Relaxed structures from a DFT study of the (43-71) twin boundary in hcp Ru

They can include metastable forms and reference structures, such as a clean host or a free molecule. Learned potentials proposed many of the starting structures, and made any amorphous part.

One form of the boundary (Ru124), relaxed in r2SCAN:
124
Lattice="6.3328 0 0 0.5417 11.1158 0 0 0 24.2361" pbc="T T T"
Ru 0.401 6.856 0.332
Ru 3.004 7.367 0.269
Ru 6.473 4.26 0.805
Ru 3.871 3.749 0.868
Ru 3.593 1.141 1.149
Ru 1.006 0.608 1.203
Ru 1.273 9.106 1.403
Ru 5.022 8.573 1.465
Ru 4.722 5.962 1.906
Ru 2.141 5.436 1.987
Ru 5.606 2.354 2.415
Ru 1.86 2.863 2.353
Ru 3.284 10.335 2.648
Ru 5.865 10.865 2.611
Ru 3.001 7.693 2.899
Ru 0.407 7.156 2.958
Ru 6.458 4.564 3.528
Ru 3.877 4.042 3.594
Ru 0.999 0.966 3.909
Ru 3.606 1.48 3.867
Ru 1.283 9.452 4.02
Ru 5.028 8.871 4.084
Ru 4.691 6.264 4.596
Ru 2.136 5.731 4.71
Ru 5.609 2.719 5.229
Ru 1.881 3.209 5.202
Ru 5.328 0.065 5.285
Ru 3.282 10.636 5.307
Ru 2.992 8.043 5.442
Ru 0.433 7.487 5.467
Ru 0.994 1.143 6.627
Ru 3.593 1.697 6.627
Ru 3.868 4.428 6.627
Ru 6.485 4.922 6.627
Ru 5.019 9.128 6.627
Ru 1.225 9.66 6.627
Ru 0.433 7.487 7.787
Ru 2.992 8.043 7.812
Ru 3.282 10.636 7.948
Ru 5.328 0.065 7.969
Ru 5.609 2.719 8.026
Ru 1.881 3.209 8.053
Ru 2.136 5.731 8.545
Ru 4.691 6.264 8.659
Ru 5.028 8.871 9.17
Ru 1.283 9.452 9.235
Ru 0.999 0.966 9.346
Ru 3.606 1.48 9.388
Ru 3.877 4.042 9.661
Ru 6.458 4.564 9.727
Ru 0.407 7.156 10.297
Ru 3.001 7.693 10.356
Ru 3.284 10.335 10.607
Ru 5.865 10.865 10.644
Ru 5.606 2.354 10.84
Ru 1.86 2.863 10.902
Ru 2.141 5.436 11.268
Ru 4.722 5.962 11.349
Ru 5.022 8.573 11.79
Ru 1.273 9.106 11.852
Ru 1.006 0.608 12.052
Ru 3.593 1.141 12.106
Ru 3.871 3.749 12.387
Ru 6.473 4.26 12.45
Ru 0.401 6.856 12.923
Ru 3.004 7.367 12.986
Ru 3.282 9.975 13.267
Ru 5.869 10.508 13.321
Ru 5.602 2.01 13.521
Ru 1.853 2.543 13.583
Ru 2.153 5.153 14.024
Ru 4.734 5.68 14.105
Ru 5.014 8.253 14.471
Ru 1.269 8.762 14.533
Ru 1.009 0.251 14.729
Ru 3.591 0.781 14.766
Ru 3.873 3.423 15.017
Ru 6.468 3.96 15.076
Ru 0.416 6.552 15.646
Ru 2.997 7.074 15.712
Ru 3.268 9.636 15.985
Ru 5.875 10.15 16.027
Ru 5.591 1.663 16.138
Ru 1.847 2.244 16.203
Ru 2.184 4.852 16.714
Ru 4.738 5.385 16.828
Ru 4.993 7.907 17.32
Ru 1.265 8.397 17.347
Ru 3.593 0.48 17.425
Ru 1.547 11.051 17.403
Ru 3.882 3.073 17.561
Ru 6.441 3.628 17.585
Ru 5.65 1.456 18.745
Ru 1.856 1.988 18.745
Ru 0.389 6.194 18.745
Ru 3.007 6.688 18.745
Ru 3.282 9.419 18.745
Ru 5.881 9.973 18.745
Ru 3.882 3.073 19.93
Ru 6.441 3.628 19.905
Ru 3.593 0.48 20.066
Ru 1.265 8.397 20.144
Ru 1.547 11.051 20.087
Ru 4.993 7.907 20.171
Ru 4.738 5.385 20.663
Ru 2.184 4.852 20.777
Ru 1.847 2.244 21.288
Ru 5.591 1.663 21.353
Ru 3.268 9.636 21.506
Ru 5.875 10.15 21.464
Ru 0.416 6.552 21.845
Ru 2.997 7.074 21.779
Ru 6.468 3.96 22.415
Ru 3.873 3.423 22.474
Ru 3.591 0.781 22.725
Ru 1.009 0.251 22.762
Ru 5.014 8.253 23.02
Ru 1.269 8.762 22.958
Ru 4.734 5.68 23.386
Ru 2.153 5.153 23.467
Ru 1.853 2.543 23.908
Ru 5.602 2.01 23.97
Ru 3.282 9.975 24.224
Ru 5.869 10.508 24.17

One form of the boundary (Ru126), relaxed in r2SCAN:
126
Lattice="6.3328 0 0 0.5417 11.1158 0 0 0 24.6871" pbc="T T T"
Ru 1.56 5.988 0.135
Ru 5.314 5.43 0.349
Ru 5.028 2.835 0.718
Ru 2.444 2.328 0.787
Ru 6.437 10.336 1.043
Ru 2.705 10.854 0.991
Ru 3.587 7.171 1.301
Ru 6.165 7.704 1.277
Ru 0.707 4.031 1.89
Ru 3.276 4.566 1.86
Ru 4.164 0.948 2.31
Ru 0.446 1.468 2.272
Ru 4.426 9.431 2.437
Ru 1.863 8.922 2.487
Ru 1.544 6.335 2.679
Ru 5.337 5.718 3.024
Ru 5.003 3.147 3.433
Ru 2.157 0.051 3.729
Ru 2.418 2.721 3.653
Ru 6.442 10.625 3.747
Ru 3.593 7.419 3.865
Ru 6.171 8.023 3.858
Ru 4.164 1.163 5.095
Ru 0.425 1.658 5.095
Ru 0.256 4.293 5.095
Ru 3.83 4.883 5.095
Ru 1.532 6.448 5.095
Ru 1.859 9.106 5.095
Ru 4.416 9.593 5.095
Ru 3.593 7.419 6.324
Ru 6.171 8.023 6.331
Ru 6.442 10.625 6.442
Ru 2.157 0.051 6.46
Ru 2.418 2.721 6.536
Ru 5.003 3.147 6.757
Ru 5.337 5.718 7.165
Ru 1.544 6.335 7.51
Ru 1.863 8.922 7.703
Ru 4.426 9.431 7.753
Ru 4.164 0.948 7.879
Ru 0.446 1.468 7.917
Ru 0.707 4.031 8.3
Ru 3.276 4.566 8.33
Ru 3.587 7.171 8.889
Ru 6.165 7.704 8.913
Ru 6.437 10.336 9.147
Ru 2.705 10.854 9.199
Ru 2.444 2.328 9.402
Ru 5.028 2.835 9.471
Ru 5.314 5.43 9.841
Ru 1.56 5.988 10.055
Ru 1.849 8.597 10.352
Ru 4.43 9.124 10.427
Ru 4.175 0.607 10.63
Ru 0.43 1.126 10.678
Ru 0.703 3.72 10.97
Ru 3.299 4.245 11.007
Ru 3.576 6.871 11.526
Ru 6.171 7.396 11.563
Ru 6.444 9.99 11.855
Ru 2.7 10.508 11.903
Ru 2.445 1.992 12.106
Ru 5.026 2.519 12.181
Ru 5.315 5.128 12.478
Ru 1.561 5.685 12.693
Ru 1.846 8.281 13.062
Ru 4.431 8.788 13.131
Ru 4.17 0.261 13.334
Ru 0.438 0.78 13.387
Ru 0.71 3.412 13.62
Ru 3.287 3.944 13.644
Ru 3.598 6.55 14.204
Ru 6.168 7.084 14.233
Ru 6.429 9.647 14.616
Ru 2.71 10.168 14.654
Ru 2.449 1.685 14.78
Ru 5.011 2.193 14.83
Ru 5.33 4.781 15.023
Ru 1.537 5.398 15.368
Ru 1.872 7.968 15.776
Ru 4.456 8.395 15.997
Ru 0.433 0.491 16.091
Ru 4.717 11.065 16.073
Ru 0.704 3.093 16.202
Ru 3.281 3.696 16.209
Ru 2.458 1.523 17.438
Ru 5.016 2.01 17.438
Ru 5.342 4.667 17.438
Ru 3.044 6.232 17.438
Ru 6.618 6.823 17.438
Ru 6.449 9.458 17.438
Ru 2.71 9.953 17.438
Ru 0.704 3.093 18.675
Ru 3.281 3.696 18.668
Ru 0.433 0.491 18.786
Ru 4.717 11.065 18.804
Ru 4.456 8.395 18.88
Ru 1.872 7.968 19.1
Ru 1.537 5.398 19.509
Ru 5.33 4.781 19.854
Ru 5.011 2.193 20.046
Ru 2.449 1.685 20.096
Ru 2.71 10.168 20.223
Ru 6.429 9.647 20.261
Ru 6.168 7.084 20.643
Ru 3.598 6.55 20.673
Ru 3.287 3.944 21.232
Ru 0.71 3.412 21.256
Ru 4.17 0.261 21.542
Ru 0.438 0.78 21.49
Ru 4.431 8.788 21.746
Ru 1.846 8.281 21.815
Ru 1.561 5.685 22.184
Ru 5.315 5.128 22.399
Ru 5.026 2.519 22.696
Ru 2.445 1.992 22.771
Ru 6.444 9.99 23.022
Ru 2.7 10.508 22.973
Ru 6.171 7.396 23.314
Ru 3.576 6.871 23.351
Ru 0.703 3.72 23.906
Ru 3.299 4.245 23.869
Ru 4.175 0.607 24.247
Ru 0.43 1.126 24.198
Ru 4.43 9.124 24.45
Ru 1.849 8.597 24.524

One form of the boundary (Ru126), relaxed in r2SCAN:
126
Lattice="6.3328 0 0 0.5417 11.1158 0 0 0 24.6875" pbc="T T T"
Ru 6.444 9.987 0.106
Ru 2.699 10.505 0.057
Ru 3.575 6.868 0.435
Ru 6.171 7.392 0.398
Ru 0.702 3.717 0.99
Ru 3.298 4.241 0.953
Ru 4.174 0.604 1.331
Ru 0.43 1.122 1.282
Ru 4.429 9.12 1.534
Ru 1.848 8.593 1.609
Ru 1.56 5.985 1.906
Ru 5.313 5.428 2.12
Ru 5.028 2.833 2.489
Ru 2.443 2.325 2.558
Ru 6.436 10.333 2.814
Ru 2.704 10.852 2.762
Ru 6.165 7.701 3.049
Ru 3.587 7.168 3.073
Ru 3.276 4.563 3.63
Ru 0.706 4.029 3.66
Ru 0.446 1.467 4.043
Ru 4.164 0.946 4.081
Ru 4.426 9.43 4.208
Ru 1.863 8.92 4.259
Ru 1.544 6.332 4.452
Ru 5.336 5.717 4.794
Ru 5.003 3.147 5.203
Ru 2.418 2.72 5.424
Ru 2.158 0.051 5.5
Ru 6.442 10.624 5.518
Ru 3.593 7.419 5.638
Ru 6.171 8.021 5.63
Ru 4.165 1.164 6.866
Ru 0.426 1.659 6.865
Ru 0.256 4.294 6.864
Ru 3.831 4.885 6.865
Ru 1.533 6.448 6.869
Ru 1.859 9.106 6.867
Ru 4.417 9.594 6.866
Ru 3.595 7.422 8.096
Ru 6.171 8.026 8.104
Ru 2.158 0.053 8.231
Ru 6.443 10.627 8.213
Ru 2.42 2.723 8.307
Ru 5.004 3.15 8.528
Ru 5.339 5.721 8.936
Ru 1.545 6.339 9.283
Ru 1.864 8.926 9.474
Ru 4.427 9.434 9.524
Ru 4.165 0.951 9.65
Ru 0.447 1.472 9.688
Ru 0.707 4.035 10.071
Ru 3.277 4.57 10.101
Ru 3.588 7.175 10.661
Ru 6.166 7.708 10.685
Ru 6.438 10.339 10.918
Ru 2.706 10.858 10.97
Ru 2.444 2.331 11.174
Ru 5.029 2.839 11.243
Ru 5.315 5.434 11.612
Ru 1.561 5.991 11.827
Ru 1.85 8.6 12.124
Ru 4.431 9.128 12.198
Ru 4.176 0.611 12.401
Ru 0.431 1.129 12.45
Ru 0.704 3.724 12.742
Ru 3.3 4.248 12.779
Ru 3.576 6.875 13.297
Ru 6.172 7.399 13.334
Ru 6.445 9.993 13.626
Ru 2.7 10.512 13.675
Ru 2.445 1.996 13.878
Ru 5.026 2.523 13.952
Ru 5.315 5.131 14.25
Ru 1.561 5.688 14.463
Ru 1.847 8.283 14.833
Ru 4.431 8.791 14.901
Ru 4.17 0.264 15.106
Ru 0.438 0.783 15.158
Ru 0.71 3.415 15.392
Ru 3.288 3.947 15.417
Ru 3.598 6.552 15.974
Ru 6.168 7.087 16.004
Ru 6.429 9.649 16.386
Ru 2.71 10.17 16.425
Ru 2.449 1.686 16.552
Ru 5.012 2.196 16.602
Ru 5.33 4.784 16.796
Ru 1.538 5.399 17.138
Ru 1.872 7.969 17.547
Ru 4.456 8.396 17.767
Ru 4.717 11.065 17.844
Ru 0.432 0.492 17.862
Ru 0.704 3.094 17.974
Ru 3.281 3.697 17.981
Ru 2.458 1.522 19.21
Ru 5.015 2.009 19.21
Ru 5.342 4.667 19.212
Ru 3.043 6.231 19.209
Ru 6.618 6.822 19.207
Ru 6.448 9.456 19.209
Ru 2.71 9.952 19.21
Ru 0.703 3.09 20.447
Ru 3.28 3.694 20.44
Ru 0.431 0.488 20.557
Ru 4.716 11.062 20.575
Ru 4.455 8.392 20.65
Ru 1.87 7.966 20.871
Ru 1.536 5.395 21.279
Ru 5.329 4.776 21.627
Ru 5.01 2.19 21.818
Ru 2.448 1.682 21.868
Ru 6.428 9.644 22.032
Ru 2.709 10.165 21.994
Ru 3.597 6.546 22.444
Ru 6.167 7.081 22.415
Ru 0.708 3.408 23.028
Ru 3.286 3.941 23.004
Ru 4.169 0.258 23.314
Ru 0.437 0.776 23.262
Ru 4.43 8.785 23.517
Ru 1.846 8.277 23.586
Ru 1.56 5.682 23.956
Ru 5.314 5.124 24.17
Ru 2.444 1.988 24.542
Ru 5.025 2.516 24.468

One form of the boundary (Ru252), relaxed in r2SCAN:
252
Lattice="12.6655 0 0 0.5417 11.1158 0 0 0 24.6201" pbc="T T T"
Ru 3.868 6.712 0.209
Ru 10.214 6.721 0.219
Ru 1.276 6.2 0.265
Ru 7.626 6.195 0.268
Ru 4.74 3.079 0.509
Ru 11.096 3.061 0.539
Ru 0.993 3.592 0.477
Ru 7.341 3.598 0.46
Ru 4.455 0.458 0.835
Ru 10.805 0.436 0.943
Ru 2.415 11.013 1.035
Ru 8.765 11.032 0.953
Ru 2.139 8.428 1.429
Ru 8.481 8.44 1.426
Ru 5.887 7.913 1.472
Ru 12.223 7.923 1.5
Ru 3.012 4.81 1.728
Ru 9.345 4.809 1.745
Ru 5.611 5.339 1.685
Ru 11.937 5.322 1.701
Ru 2.725 2.185 1.945
Ru 0.147 1.614 2.048
Ru 6.491 1.655 1.972
Ru 9.086 2.174 1.951
Ru 6.688 10.135 2.534
Ru 4.134 9.614 2.616
Ru 10.5 9.62 2.642
Ru 13.077 10.143 2.58
Ru 1.298 6.532 3.014
Ru 7.628 6.586 3.037
Ru 3.906 7.047 2.967
Ru 10.221 7.054 2.975
Ru 1.004 3.914 3.121
Ru 7.333 3.925 3.135
Ru 11.101 3.338 3.193
Ru 4.759 3.405 3.155
Ru 4.425 0.832 3.337
Ru 8.117 0.286 3.461
Ru 10.752 0.74 3.63
Ru 1.897 0.165 3.77
Ru 12.268 8.23 4.261
Ru 2.213 8.757 4.315
Ru 8.499 8.818 4.281
Ru 3.015 5.092 4.426
Ru 9.344 5.088 4.441
Ru 5.617 5.628 4.42
Ru 11.946 5.598 4.413
Ru 5.889 8.314 4.368
Ru 6.456 1.912 4.526
Ru 2.715 2.51 4.512
Ru 9.043 2.504 4.501
Ru 0.159 1.903 4.597
Ru 4.348 0.956 5.708
Ru 8.813 0.326 5.758
Ru 4.717 3.546 5.772
Ru 11.075 3.545 5.777
Ru 0.978 4.054 5.777
Ru 7.298 4.052 5.777
Ru 1.278 6.683 5.79
Ru 7.639 6.713 5.786
Ru 3.879 7.175 5.795
Ru 10.257 7.222 5.777
Ru 10.858 9.727 5.809
Ru 0.625 10.484 5.782
Ru 6.951 10.365 5.91
Ru 4.066 9.778 6.075
Ru 0.152 1.88 6.95
Ru 6.43 1.874 6.989
Ru 2.719 2.451 7.01
Ru 9.038 2.477 7.048
Ru 3.014 5.051 7.131
Ru 9.336 5.062 7.117
Ru 5.615 5.585 7.151
Ru 11.939 5.569 7.155
Ru 5.899 8.241 7.224
Ru 12.226 8.18 7.326
Ru 8.505 8.728 7.339
Ru 2.124 8.683 7.355
Ru 1.859 0.124 7.8
Ru 10.744 0.693 7.925
Ru 8.105 0.227 8.061
Ru 4.41 0.751 8.16
Ru 4.746 3.341 8.387
Ru 11.093 3.293 8.362
Ru 0.997 3.858 8.435
Ru 7.323 3.873 8.416
Ru 1.276 6.461 8.574
Ru 7.624 6.507 8.558
Ru 3.877 6.979 8.607
Ru 10.212 6.995 8.614
Ru 4.113 9.549 8.895
Ru 10.49 9.571 8.924
Ru 6.683 10.079 9
Ru 13.054 10.097 8.997
Ru 0.122 1.573 9.514
Ru 6.471 1.597 9.552
Ru 2.712 2.114 9.586
Ru 9.072 2.119 9.593
Ru 3 4.743 9.834
Ru 9.338 4.75 9.82
Ru 5.594 5.272 9.879
Ru 11.927 5.259 9.868
Ru 5.87 7.859 10.082
Ru 12.213 7.863 10.071
Ru 2.129 8.376 10.137
Ru 8.47 8.383 10.132
Ru 2.402 10.962 10.521
Ru 10.785 0.388 10.619
Ru 8.748 10.981 10.58
Ru 4.441 0.386 10.676
Ru 4.725 3.012 11.041
Ru 11.079 3.005 11.025
Ru 0.982 3.533 11.084
Ru 7.327 3.534 11.092
Ru 1.267 6.138 11.302
Ru 7.608 6.133 11.287
Ru 10.203 6.662 11.342
Ru 3.855 6.656 11.353
Ru 4.121 9.251 11.632
Ru 10.485 9.257 11.622
Ru 6.713 9.77 11.677
Ru 13.074 9.78 11.697
Ru 0.122 1.28 12.172
Ru 6.475 1.285 12.178
Ru 2.711 1.803 12.237
Ru 9.071 1.81 12.246
Ru 2.994 4.395 12.529
Ru 9.339 4.404 12.519
Ru 5.581 4.921 12.578
Ru 11.931 4.916 12.575
Ru 5.866 7.518 12.77
Ru 12.214 7.523 12.787
Ru 8.467 8.037 12.819
Ru 2.111 8.055 12.85
Ru 8.753 10.658 13.145
Ru 4.442 0.084 13.263
Ru 10.792 0.102 13.345
Ru 2.402 10.68 13.253
Ru 4.726 2.676 13.736
Ru 11.068 2.688 13.74
Ru 0.984 3.193 13.81
Ru 7.321 3.203 13.782
Ru 1.27 5.794 14.011
Ru 7.596 5.777 13.995
Ru 10.195 6.306 14.038
Ru 3.862 6.307 14.055
Ru 4.121 8.942 14.261
Ru 10.482 8.93 14.255
Ru 6.716 9.461 14.282
Ru 13.06 9.502 14.358
Ru 6.52 0.981 14.845
Ru 0.13 0.973 14.89
Ru 9.073 1.502 14.926
Ru 2.707 1.496 14.952
Ru 2.986 4.062 15.285
Ru 9.301 4.069 15.277
Ru 5.58 4.53 15.347
Ru 11.909 4.584 15.324
Ru 5.875 7.191 15.445
Ru 12.204 7.202 15.431
Ru 8.448 7.711 15.465
Ru 2.106 7.778 15.503
Ru 8.782 10.283 15.647
Ru 5.09 10.83 15.771
Ru 2.455 10.376 15.94
Ru 11.311 10.951 16.08
Ru 4.709 2.298 16.591
Ru 10.994 2.359 16.625
Ru 0.939 2.886 16.571
Ru 7.318 2.802 16.678
Ru 1.261 5.518 16.723
Ru 7.59 5.487 16.73
Ru 10.192 6.024 16.736
Ru 3.864 6.028 16.751
Ru 4.164 8.612 16.811
Ru 10.493 8.606 16.822
Ru 6.751 9.204 16.836
Ru 13.048 9.212 16.907
Ru 8.859 10.16 18.018
Ru 12.582 0.631 18.092
Ru 2.35 1.389 18.119
Ru 2.951 3.894 18.087
Ru 9.329 3.941 18.105
Ru 5.568 4.402 18.096
Ru 11.929 4.433 18.101
Ru 5.91 7.064 18.087
Ru 12.229 7.062 18.087
Ru 2.133 7.571 18.087
Ru 8.49 7.57 18.082
Ru 4.394 10.789 18.068
Ru 6.256 0.751 18.22
Ru 9.141 1.338 18.385
Ru 10.488 8.664 19.32
Ru 6.777 9.242 19.299
Ru 13.055 9.235 19.26
Ru 3.871 6.054 19.427
Ru 10.194 6.065 19.441
Ru 4.17 8.639 19.358
Ru 7.308 2.875 19.534
Ru 1.268 5.547 19.465
Ru 7.592 5.531 19.461
Ru 4.702 2.388 19.649
Ru 0.981 2.936 19.636
Ru 11.083 2.433 19.665
Ru 11.348 10.992 20.11
Ru 2.463 10.423 20.235
Ru 5.102 10.889 20.371
Ru 8.797 10.365 20.47
Ru 5.884 7.243 20.726
Ru 12.21 7.258 20.745
Ru 2.114 7.823 20.672
Ru 8.461 7.775 20.697
Ru 2.995 4.121 20.924
Ru 9.33 4.136 20.917
Ru 5.583 4.609 20.868
Ru 11.931 4.655 20.884
Ru 2.717 1.544 21.234
Ru 9.094 1.567 21.205
Ru 0.154 1.019 21.307
Ru 6.524 1.037 21.31
Ru 13.086 9.543 21.824
Ru 4.135 8.997 21.903
Ru 10.495 9.001 21.896
Ru 6.736 9.519 21.862
Ru 3.869 6.366 22.13
Ru 10.208 6.373 22.144
Ru 7.613 5.844 22.189
Ru 1.28 5.857 22.178
Ru 4.738 2.733 22.442
Ru 11.079 2.74 22.447
Ru 0.994 3.252 22.381
Ru 7.337 3.257 22.392
Ru 10.805 0.154 22.831
Ru 4.46 0.135 22.89
Ru 2.422 10.728 22.929
Ru 8.766 10.73 22.986
Ru 2.129 8.111 23.335
Ru 5.88 7.582 23.402
Ru 12.225 7.583 23.394
Ru 8.482 8.104 23.351
Ru 5.599 4.983 23.597
Ru 11.94 4.978 23.612
Ru 3.004 4.454 23.652
Ru 9.352 4.46 23.663
Ru 2.722 1.859 23.932
Ru 9.086 1.865 23.942
Ru 0.133 1.336 24.007
Ru 6.494 1.346 23.987
Ru 10.496 9.312 24.548
Ru 6.732 9.831 24.488
Ru 13.085 9.835 24.482
Ru 4.136 9.306 24.556

One form of the boundary (Ru126), relaxed in r2SCAN:
126
Lattice="6.3328 0 0 0.5417 11.1158 0 0 0 24.6284" pbc="T T T"
Ru 2.12 8.321 0.127
Ru 5.863 7.793 0.166
Ru 3.001 4.684 0.428
Ru 5.582 5.199 0.379
Ru 2.712 2.067 0.647
Ru 0.127 1.52 0.762
Ru 6.685 10.01 1.246
Ru 4.127 9.493 1.379
Ru 3.874 6.911 1.634
Ru 1.281 6.415 1.686
Ru 1.003 3.814 1.845
Ru 4.753 3.239 1.88
Ru 1.776 0.139 2.187
Ru 4.396 0.617 2.426
Ru 5.909 8.123 2.923
Ru 2.147 8.656 2.937
Ru 3.016 5.004 3.137
Ru 5.614 5.506 3.111
Ru 2.714 2.446 3.206
Ru 0.137 1.859 3.317
Ru 6.741 10.388 4.032
Ru 4.293 9.628 4.264
Ru 3.895 7.145 4.44
Ru 2.264 0.377 4.544
Ru 4.762 3.456 4.505
Ru 1.003 4.005 4.498
Ru 1.289 6.654 4.474
Ru 0.189 1.879 5.762
Ru 2.764 2.492 5.808
Ru 3.025 5.081 5.831
Ru 5.623 5.614 5.843
Ru 5.933 8.366 5.881
Ru 2.215 8.821 5.897
Ru 4.45 0.404 5.997
Ru 1.912 0.316 6.906
Ru 4.795 3.345 7.117
Ru 1.023 3.933 7.13
Ru 1.304 6.585 7.222
Ru 3.899 7.105 7.26
Ru 4.188 9.654 7.591
Ru 6.728 10.212 7.731
Ru 0.186 1.705 8.269
Ru 2.751 2.255 8.384
Ru 3.026 4.865 8.514
Ru 5.619 5.37 8.552
Ru 5.899 7.965 8.768
Ru 2.143 8.501 8.803
Ru 4.481 0.507 9.295
Ru 2.438 11.098 9.4
Ru 4.765 3.116 9.762
Ru 1.03 3.652 9.789
Ru 1.292 6.251 9.986
Ru 3.889 6.771 10.036
Ru 4.164 9.356 10.302
Ru 6.745 9.881 10.408
Ru 0.171 1.387 10.879
Ru 2.743 1.923 10.993
Ru 3.03 4.522 11.225
Ru 5.614 5.046 11.278
Ru 5.892 7.646 11.491
Ru 2.153 8.169 11.528
Ru 4.482 0.183 11.933
Ru 2.434 10.794 12.029
Ru 4.754 2.795 12.441
Ru 1.012 3.323 12.48
Ru 1.293 5.917 12.694
Ru 3.874 6.431 12.742
Ru 4.162 9.048 12.962
Ru 6.747 9.596 13.077
Ru 0.189 1.106 13.56
Ru 2.748 1.623 13.693
Ru 3 4.205 13.948
Ru 5.593 4.701 14.001
Ru 5.871 7.302 14.159
Ru 2.121 7.877 14.194
Ru 5.099 10.977 14.501
Ru 2.479 10.498 14.74
Ru 0.966 2.993 15.237
Ru 4.728 2.46 15.251
Ru 1.26 5.609 15.425
Ru 3.859 6.112 15.451
Ru 4.16 8.67 15.52
Ru 6.738 9.257 15.631
Ru 0.133 0.728 16.346
Ru 2.582 1.488 16.578
Ru 2.979 3.971 16.754
Ru 5.585 4.462 16.788
Ru 5.871 7.111 16.812
Ru 2.113 7.66 16.819
Ru 4.61 10.739 16.859
Ru 3.85 6.034 18.145
Ru 4.11 8.624 18.123
Ru 6.686 9.237 18.076
Ru 4.66 2.295 18.211
Ru 0.941 2.75 18.195
Ru 1.252 5.502 18.158
Ru 2.425 10.712 18.311
Ru 4.963 10.799 19.22
Ru 5.852 7.183 19.444
Ru 2.08 7.771 19.431
Ru 5.57 4.531 19.536
Ru 2.975 4.011 19.574
Ru 2.686 1.462 19.905
Ru 0.146 0.904 20.046
Ru 6.689 9.41 20.583
Ru 4.124 8.861 20.698
Ru 3.848 6.251 20.828
Ru 1.255 5.746 20.866
Ru 4.731 2.615 21.117
Ru 0.975 3.151 21.083
Ru 2.394 10.609 21.609
Ru 4.436 0.018 21.714
Ru 5.844 7.464 22.103
Ru 2.11 8 22.076
Ru 2.986 4.345 22.35
Ru 5.582 4.864 22.3
Ru 2.71 1.759 22.616
Ru 0.13 1.235 22.722
Ru 6.703 9.729 23.193
Ru 4.131 9.193 23.308
Ru 3.844 6.594 23.539
Ru 1.26 6.07 23.592
Ru 4.722 2.947 23.842
Ru 0.982 3.47 23.805
Ru 2.392 10.933 24.247
Ru 4.44 0.322 24.343

The cleaved cell (Ru124, net moment 12.2 μB), relaxed in r2SCAN:
124
Lattice="6.3328 0 0 0.5417 11.1158 0 0 0 37.2361" pbc="T T F"
Ru 0.413 7.523 6.931
Ru 2.996 8.004 6.964
Ru 3.292 10.609 7.249
Ru 5.321 0.013 7.314
Ru 5.615 2.629 7.602
Ru 1.86 3.228 7.682
Ru 2.112 5.827 7.966
Ru 4.7 6.339 8.044
Ru 5.024 8.907 8.341
Ru 1.235 9.427 8.374
Ru 1.027 0.902 8.658
Ru 3.56 1.476 8.718
Ru 3.908 4.06 9.054
Ru 6.444 4.588 9.113
Ru 0.42 7.163 9.466
Ru 3.005 7.698 9.528
Ru 3.279 10.3 9.82
Ru 5.878 10.83 9.894
Ru 5.606 2.325 10.166
Ru 1.867 2.863 10.232
Ru 2.149 5.467 10.614
Ru 4.729 5.994 10.692
Ru 5.014 8.58 11.036
Ru 1.271 9.099 11.087
Ru 1.01 0.588 11.346
Ru 3.592 1.118 11.405
Ru 3.871 3.744 11.713
Ru 6.465 4.267 11.783
Ru 0.408 6.864 12.2
Ru 3 7.377 12.268
Ru 3.284 9.963 12.532
Ru 5.871 10.493 12.597
Ru 5.608 1.995 12.833
Ru 1.856 2.524 12.902
Ru 2.152 5.158 13.327
Ru 4.738 5.681 13.403
Ru 5.018 8.255 13.734
Ru 1.271 8.76 13.794
Ru 1.015 0.237 14.015
Ru 3.594 0.768 14.053
Ru 3.878 3.416 14.32
Ru 6.471 3.957 14.384
Ru 0.418 6.556 14.938
Ru 3.002 7.076 14.997
Ru 3.274 9.63 15.268
Ru 5.879 10.136 15.314
Ru 5.594 1.648 15.436
Ru 1.849 2.233 15.501
Ru 2.188 4.854 16.014
Ru 4.741 5.382 16.128
Ru 4.996 7.901 16.613
Ru 1.267 8.392 16.642
Ru 3.595 0.472 16.717
Ru 1.553 11.039 16.694
Ru 3.888 3.065 16.854
Ru 6.442 3.622 16.881
Ru 5.654 1.445 18.036
Ru 1.862 1.972 18.036
Ru 0.392 6.192 18.026
Ru 3.01 6.683 18.029
Ru 3.288 9.413 18.037
Ru 5.886 9.963 18.036
Ru 3.888 3.068 19.219
Ru 6.444 3.621 19.193
Ru 3.596 0.47 19.358
Ru 1.268 8.388 19.438
Ru 1.549 11.039 19.383
Ru 4.994 7.902 19.465
Ru 4.744 5.385 19.953
Ru 2.186 4.859 20.06
Ru 5.595 1.65 20.638
Ru 1.849 2.239 20.571
Ru 3.272 9.629 20.807
Ru 5.876 10.14 20.764
Ru 2.999 7.077 21.087
Ru 0.419 6.559 21.153
Ru 6.468 3.966 21.686
Ru 3.874 3.42 21.751
Ru 3.593 0.767 22.013
Ru 1.014 0.24 22.056
Ru 5.015 8.259 22.34
Ru 1.27 8.762 22.28
Ru 4.735 5.687 22.678
Ru 2.153 5.161 22.751
Ru 5.604 2 23.241
Ru 1.852 2.534 23.177
Ru 3.284 9.969 23.547
Ru 5.872 10.498 23.486
Ru 3.004 7.377 23.825
Ru 0.405 6.866 23.894
Ru 6.471 4.265 24.284
Ru 3.876 3.752 24.353
Ru 1.009 0.59 24.728
Ru 3.594 1.12 24.665
Ru 5.011 8.583 25.048
Ru 1.267 9.1 24.984
Ru 4.725 5.995 25.403
Ru 2.138 5.472 25.474
Ru 1.856 2.864 25.82
Ru 5.605 2.334 25.889
Ru 3.282 10.312 26.225
Ru 5.869 10.836 26.171
Ru 2.999 7.718 26.533
Ru 0.414 7.191 26.603
Ru 3.874 4.063 27.038
Ru 6.468 4.597 26.973
Ru 3.599 1.455 27.35
Ru 1.003 0.922 27.421
Ru 1.273 9.427 27.711
Ru 5.023 8.893 27.772
Ru 2.172 5.789 28.148
Ru 4.708 6.317 28.09
Ru 1.825 3.214 28.502
Ru 5.625 2.644 28.57
Ru 5.294 0.045 28.876
Ru 3.29 10.641 28.909
Ru 2.971 8.06 29.185
Ru 0.38 7.549 29.259
Ru 6.46 4.967 29.533
Ru 3.876 4.38 29.611
Ru 3.586 1.76 29.923
Ru 1.016 1.239 29.988
Ru 5.018 9.239 30.305
Ru 1.261 9.729 30.272
